Relaxed surfaces of CsRbO (F-43m)

Miller indices refer to the conventional cell with roughly a = 7.0 Å. A slab's termination, or an adsorbate's site, needn't be the most stable one. Unless it was free, the lattice is the bulk crystal's, which may come from another functional.

A (210) slab (20 Cs, 20 O and 20 Rb atoms), relaxed in r2SCAN with the first 28 atoms held:
60
Lattice="6.968 0 0 0 15.581 0 0 0 31.961" pbc="T T F"
Rb 1.742 7.011 12.864
Cs 5.226 7.011 12.864
Cs 1.742 14.802 12.864
Rb 5.226 14.802 12.864
O 3.484 4.674 13.643
O 0 12.465 13.643
Rb 1.742 2.337 14.422
Cs 5.226 2.337 14.422
Cs 1.742 10.128 14.422
Rb 5.226 10.128 14.422
O 3.484 0 15.201
O 0 7.79 15.201
Cs 1.742 5.453 15.98
Rb 5.226 5.453 15.98
Rb 1.742 13.244 15.98
Cs 5.226 13.244 15.98
O 0 3.116 16.76
O 3.484 10.907 16.76
Cs 1.742 0.779 17.539
Rb 5.226 0.779 17.539
Rb 1.742 8.57 17.539
Cs 5.226 8.57 17.539
O 3.484 6.232 18.318
O 0 14.023 18.318
Rb 1.742 3.895 19.097
Cs 5.226 3.895 19.097
Cs 1.742 11.686 19.097
Rb 5.226 11.686 19.097
Cs 1.726 12.605 8.134
Rb 2.241 4.81 8.246
Cs 4.519 0.347 9.164
Rb 6.462 8.24 9.197
O 3.04 2.646 9.481
O 0.743 10.546 9.479
Cs 2.871 8.647 9.727
Rb 1.129 0.771 9.832
O 1.137 6.434 10.114
O 2.857 14.094 10.239
Cs 5.599 11.534 11.114
Rb 4.934 3.503 11.184
Cs 1.48 3.927 11.483
Rb 2.094 11.692 11.515
O 6.727 1.429 12.122
O 3.675 9.303 12.29
O 0.191 9.394 19.671
O 3.243 1.688 19.839
Rb 5.578 7.005 20.446
Cs 4.964 14.77 20.478
Cs 2.115 7.163 20.847
Rb 1.45 15.194 20.777
O 6.341 4.603 21.722
O 4.621 12.263 21.847
Rb 4.613 2.346 22.129
Cs 6.355 10.051 22.234
O 6.524 0.47 22.48
O 4.227 8.151 22.482
Cs 1.035 2.769 22.797
Rb 2.978 10.457 22.764
Rb 5.725 13.887 23.715
Cs 5.21 6.092 23.827

A (210) slab (10 Cs, 10 O and 10 Rb atoms), relaxed in r2SCAN with the first 12 atoms held:
30
Lattice="6.968 0 0 -3.484 7.7905 0 0 0 31.1819" pbc="T T F"
O 0 1.558 12.864
Cs -1.742 7.011 13.643
Rb 1.742 7.011 13.643
O 3.484 4.674 14.422
Rb 1.742 2.337 15.201
Cs 5.226 2.337 15.201
O 3.484 0 15.98
Rb -1.742 5.453 16.76
Cs 1.742 5.453 16.76
O 0 3.116 17.539
Cs 1.742 0.779 18.318
Rb 5.226 0.779 18.318
Cs 4.812 4.637 8.265
O 3.583 6.767 9.059
Rb 1.496 5.249 9.187
O 3.412 3.067 9.981
Rb 2.055 0.439 10.193
Cs 5.514 0.831 10.376
O 0.131 6.184 11.504
Rb -1.779 4.054 11.909
Cs 1.741 3.72 12.13
O 3.337 6.489 19.363
Rb 1.444 3.897 19.836
Cs 4.891 3.973 19.785
O 3.18 1.833 21.294
Rb -1.857 7.12 21.609
Cs 1.509 7.032 21.656
O -0.261 4.712 21.828
Rb 4.989 2.972 23.063
Cs 1.525 3.138 23.277

A (111) slab (4 Cs, 4 O and 4 Rb atoms), relaxed in r2SCAN with the first 6 atoms held:
12
Lattice="4.9271 0 0 -2.4636 4.267 0 0 0 30.4604" pbc="T T F"
Rb 0 2.845 12.213
O 2.464 1.422 13.219
Cs 0 0 14.224
Rb 2.464 1.422 16.236
O 0 0 17.242
Cs 0 2.845 18.247
Rb 0 0 8.147
O 0 2.845 9.225
Cs 2.464 1.422 10.2
Rb 0 0 20.273
O 0 2.845 21.241
Cs 2.464 1.422 22.445

A (331) slab (10 Cs, 10 O and 10 Rb atoms), relaxed in r2SCAN with the first 12 atoms held:
30
Lattice="4.9271 0 0 2.4636 10.7384 0 0 0 31.5664" pbc="T T F"
Rb 4.927 6.782 12.986
O 2.464 5.087 13.385
Cs 4.927 3.391 13.785
Rb 0 0 14.584
O 4.927 9.043 14.984
Cs 2.464 7.347 15.384
Rb 2.464 3.956 16.183
O 4.927 2.261 16.583
Cs 2.464 0.565 16.982
Rb 4.927 7.913 17.781
O 2.464 6.217 18.181
Cs 4.927 4.521 18.581
Rb 4.927 6.067 8.206
Cs 4.927 2.608 8.67
O 2.464 4.257 8.857
Rb 2.464 9.607 9.678
O 4.927 8.036 10.166
Cs 2.464 6.308 10.683
Rb 2.464 2.846 11.283
O 4.927 1.144 11.505
Cs 4.927 10.228 12.09
Rb 4.927 1.037 19.395
O 4.927 10.158 19.846
Cs 2.462 8.326 20.328
Rb 2.464 4.728 20.962
O 4.929 3.042 21.353
Cs 2.464 1.236 21.948
O 2.46 6.613 22.835
Rb 4.924 7.912 23.069
Cs 4.93 4.5 23.611
